Relaxed surfaces of Sc2InN (P63/mmc)

Miller indices refer to the conventional cell with roughly a = 3.3 Å, c = 15.0 Å. A slab's termination, or an adsorbate's site, needn't be the most stable one. Unless it was free, the lattice is the bulk crystal's, which may come from another functional.

A (0001) slab with CO added as an adsorbate (CIn6N6OSc12), relaxed in r2SCAN with the first 15 atoms held:
26
Lattice="0 5.6589 0 -4.9007 2.8294 0 0 0 27.2273" pbc="T T F"
In -3.267 1.886 6.178
In 0 1.886 6.178
In -1.634 4.716 6.178
Sc -1.634 0.943 8.694
Sc -3.267 3.773 8.694
Sc 0 3.773 8.694
N 0 0 9.909
N -1.634 2.829 9.909
N -3.267 5.659 9.909
Sc -3.267 1.886 11.108
Sc 0 1.886 11.108
Sc -1.634 4.716 11.108
In -1.634 0.943 13.619
In -3.267 3.773 13.619
In 0 3.773 13.619
Sc -3.27 7.544 16.127
Sc -4.89 4.725 16.178
Sc -1.621 4.721 16.178
N -0.011 0.009 17.308
N -1.646 2.823 17.256
N -3.266 5.646 17.308
Sc -1.693 1.007 18.545
Sc -3.242 3.69 18.545
Sc -4.802 6.66 18.587
C -3.3 7.527 19.744
O -2.162 2.525 20.033

A (0001) slab with CO added as an adsorbate (CIn6N6OSc12), relaxed in r2SCAN with the first 15 atoms held:
26
Lattice="0 5.6589 0 -4.9007 2.8294 0 0 0 27.2273" pbc="T T F"
In -3.267 1.886 6.178
In 0 1.886 6.178
In -1.634 4.716 6.178
Sc -1.634 0.943 8.694
Sc -3.267 3.773 8.694
Sc 0 3.773 8.694
N 0 0 9.909
N -1.634 2.829 9.909
N -3.267 5.659 9.909
Sc -3.267 1.886 11.108
Sc 0 1.886 11.108
Sc -1.634 4.716 11.108
In -1.634 0.943 13.619
In -3.267 3.773 13.619
In 0 3.773 13.619
Sc -3.251 1.877 16.131
Sc -0.016 1.899 16.146
Sc -1.653 4.723 16.146
N -4.881 2.818 17.177
N -1.632 2.827 17.388
N -3.265 5.659 17.388
Sc -3.338 3.73 18.518
Sc -4.899 6.684 18.518
Sc -1.577 0.91 18.581
C -0.075 0.044 19.815
O -3.807 2.198 19.942
